SrHfAu2Ga2 (P-6m2)

SrHfAu2Ga2 was built from BaHfAu2Ga2 (P-6m2; itself a constructed crystal) by replacing Ba by Sr.

We optimised the atoms and lattice with plane-wave r2SCAN in our DFT code, keeping the symmetry. For comparison we relaxed it with PBEsol (our DFT code).

Computing times, on virtual CPUs of a shared AMD EPYC server
Method | k-points | One run
r2SCAN (our DFT code) | 9×9×5 | 67 s on 1 CPU
PBEsol (our DFT code) | 9×9×5 | 33 s on 1 CPU
rSCAN (GPAW) | 9×9×5 | not given
One run is the wall time to compute the 6-atom cell from scratch, at fixed geometry with those k-points, plus any analysis of its bands, orbitals and charges, which differs between methods.

The plasma energy is the unscreened one, from the bands' slopes on the Fermi surface, which was sampled on a fine grid of its own, and not on the k-mesh. It is not the plasmon's energy, which is shifted by transitions between bands. Among metals that have been measured, Drude fits to optical data mostly come within 10% of such values for simple and noble metals. They are up to about 40% lower for transition metals and their compounds, and lower still for strongly correlated ones. The mean over directions is a root mean square. Spin-orbit coupling can matter with Au and Hf: in tests on metals with 5d elements, it lowered the plasma energy by 5% typically and 17% at most. The resistivity is only the part that phonons cause in a perfect, ordered crystal, by the Boltzmann equation with harmonic phonons and no thermal expansion. In tests, half of 74 compounds measured 1.1 to 2 times r2SCAN's value, or 1.2 to 2.1 times PBEsol's, in part from their defects. A quarter measured more, carbides often several times as much, and a few about a third less than was computed. Spin-orbit coupling is left out, and can matter with Au or Hf: in tests with Ta, W, Re, Ir and Pt, leaving it out put the resistivity 4 to 36% low. The mean over directions is the inverse of the mean conductivity, and is near a polycrystal's value.

The crystal is hexagonal (P-6m2). Its primitive cell in POSCAR format:
SrHfAu2Ga2
1.0
4.4564 0 0
-2.2282 3.8594 0
0 0 7.4703
Ga Sr Hf Au
2 1 1 2
Direct
0.6667 0.3333 0.3137
0.6667 0.3333 0.6863
0 0 0
0 0 0.5
0.3333 0.6667 0.2979
0.3333 0.6667 0.7021

Method | Formation energy (eV/atom) | Volume per atom (Å³) | Resistivity from phonons at 300 K (mean over directions), in μΩ cm | Drude plasma energy (mean over directions), in eV
r2SCAN | −0.693 | 21.41 | 21.6 | 3.64
PBEsol | −0.652 | 20.94 | 21.3 | 3.69

It has no band gap in r2SCAN.

At 0 K, r2SCAN finds no imaginary vibration in a supercell of 192 atoms.